Relaxed crystal structures

Sr2LuSbO6 (P21/c), relaxed in HSE06:
{"group": "P2_1/n", "cell": {"a": 5.773, "b": 5.809, "c": 8.178, "beta": 89.81}, "sites": [["Sr", "4e", 0.9931, 0.0298, 0.2495], ["Lu", "2b", 0.5, 0, 0], ["Sb", "2c", 0, 0.5, 0], ["O", "4e", 0.7297, 0.2957, 0.037], ["O", "4e", 0.2018, 0.2284, 0.9613], ["O", "4e", 0.0716, 0.4826, 0.2367]]}

Ra2LuSbO6 (Fm-3m), relaxed in HSE06:
{"group": "Fm-3m", "cell": {"a": 8.442}, "sites": [["Ra", "8c", 0.25, 0.25, 0.25], ["Lu", "4b", 0.5, 0.5, 0.5], ["Sb", "4a", 0, 0, 0], ["O", "24e", 0.237, 0, 0]]}

LuMg2SbO6 (R3), relaxed in HSE06:
{"group": "R3", "cell": {"a": 5.277, "c": 14.266}, "sites": [["Mg", "3a", 0, 0, 0], ["Mg", "3a", 0, 0, 0.4936], ["Lu", "3a", 0, 0, 0.2111], ["Sb", "3a", 0, 0, 0.7001], ["O", "9b", 0.0259, 0.3398, 0.767], ["O", "9b", 0.0386, 0.6521, 0.2746]]}

Ba2LuAsO6 (Fm-3m), relaxed in HSE06:
{"group": "Fm-3m", "cell": {"a": 8.12}, "sites": [["Ba", "8c", 0.25, 0.25, 0.25], ["Lu", "4b", 0.5, 0.5, 0.5], ["As", "4a", 0, 0, 0], ["O", "24e", 0.2284, 0, 0]]}

LuMg2SbO6 (R3), relaxed in HSE06:
{"group": "R3", "cell": {"a": 5.336, "c": 13.911}, "sites": [["Mg", "3a", 0, 0, 0.36], ["Mg", "3a", 0, 0, 0.647], ["Lu", "3a", 0, 0, 0.8666], ["Sb", "3a", 0, 0, 0.1517], ["O", "9b", 0.2677, 0.9686, 0.2469], ["O", "9b", 0.3393, 0.3009, 0.0826]]}
